Relaxed surfaces of MgRh2Sb (Fm-3m)

Miller indices refer to the conventional cell with roughly a = 6.3 Å. A slab's termination, or an adsorbate's site, needn't be the most stable one. Unless it was free, the lattice is the bulk crystal's, which may come from another functional.

A (110) slab (4 Mg, 8 Rh and 4 Sb atoms), relaxed in RPBE:
16
Lattice="4.5372 0 0 0 6.4166 0 0 0 21.1459" pbc="T T F"
Mg 0 0 7.007
Sb 0 3.208 7.091
Rh 2.269 1.719 7.387
Rh 2.269 4.698 7.387
Sb 2.269 0 9.387
Rh 0 1.619 9.463
Mg 2.269 3.208 9.527
Rh 0 4.798 9.463
Mg 0 0 11.619
Rh 2.269 1.59 11.683
Rh 2.269 4.827 11.683
Sb 0 3.208 11.758
Rh 0 1.49 13.759
Rh 0 4.927 13.759
Sb 2.269 0 14.054
Mg 2.269 3.208 14.139

A (110) slab with CO added as an adsorbate (1 C, 8 Mg, 1 O, 16 Rh and 8 Sb atoms), relaxed in RPBE with the first 16 atoms held:
34
Lattice="4.5372 6.4166 0 -4.5372 6.4166 0 0 0 21.1459" pbc="T T F"
Mg 0 0 5.757
Sb 0 3.208 5.841
Mg 0 6.417 5.757
Sb 0 9.625 5.841
Rh -2.269 4.698 6.137
Rh 2.269 4.698 6.137
Rh -2.269 8.135 6.137
Rh 2.269 8.135 6.137
Sb -2.269 6.417 8.137
Sb 2.269 6.417 8.137
Rh 0 1.619 8.213
Rh 0 4.798 8.213
Rh 0 8.035 8.213
Rh 0 11.215 8.213
Mg -2.269 3.208 8.277
Mg 2.269 3.208 8.277
Rh -2.273 4.835 10.446
Rh 2.273 4.834 10.445
Mg 0 6.465 10.369
Rh -2.265 8 10.446
Rh 2.265 7.999 10.446
Sb 0 9.625 10.442
Mg 0 12.786 10.369
Sb 0 3.209 10.543
Rh 0.001 1.35 12.485
Rh 0.001 5.068 12.484
Rh -0.002 8.195 12.677
Rh -0.002 11.055 12.678
Sb -2.267 6.419 12.796
Sb 2.27 6.416 12.796
Mg -2.082 3.21 12.871
Mg 2.082 3.21 12.869
C 0.005 9.624 14.131
O 0.012 9.623 15.324

A (110) slab with CO added as an adsorbate (1 C, 8 Mg, 1 O, 16 Rh and 8 Sb atoms), relaxed in RPBE with the first 16 atoms held:
34
Lattice="4.5372 6.4166 0 -4.5372 6.4166 0 0 0 21.1459" pbc="T T F"
Mg 0 0 5.757
Sb 0 3.208 5.841
Mg 0 6.417 5.757
Sb 0 9.625 5.841
Rh -2.269 4.698 6.137
Rh 2.269 4.698 6.137
Rh -2.269 8.135 6.137
Rh 2.269 8.135 6.137
Sb -2.269 6.417 8.137
Sb 2.269 6.417 8.137
Rh 0 1.619 8.213
Rh 0 4.798 8.213
Rh 0 8.035 8.213
Rh 0 11.215 8.213
Mg -2.269 3.208 8.277
Mg 2.269 3.208 8.277
Mg 0 0.008 10.361
Sb 0 3.185 10.449
Mg 0 6.376 10.398
Rh -2.253 8.001 10.425
Rh 2.252 8.001 10.425
Rh -2.222 4.82 10.473
Rh 2.222 4.821 10.472
Sb 0 9.618 10.527
Rh 0 1.571 12.496
Rh 0 7.828 12.506
Rh -0.001 11.396 12.496
Rh 0.003 4.672 12.791
Sb -2.299 6.457 12.77
Sb 2.298 6.456 12.77
Mg -2.171 9.618 12.874
Mg 2.173 9.619 12.875
C 0.006 4.118 14.572
O 0.009 3.851 15.71
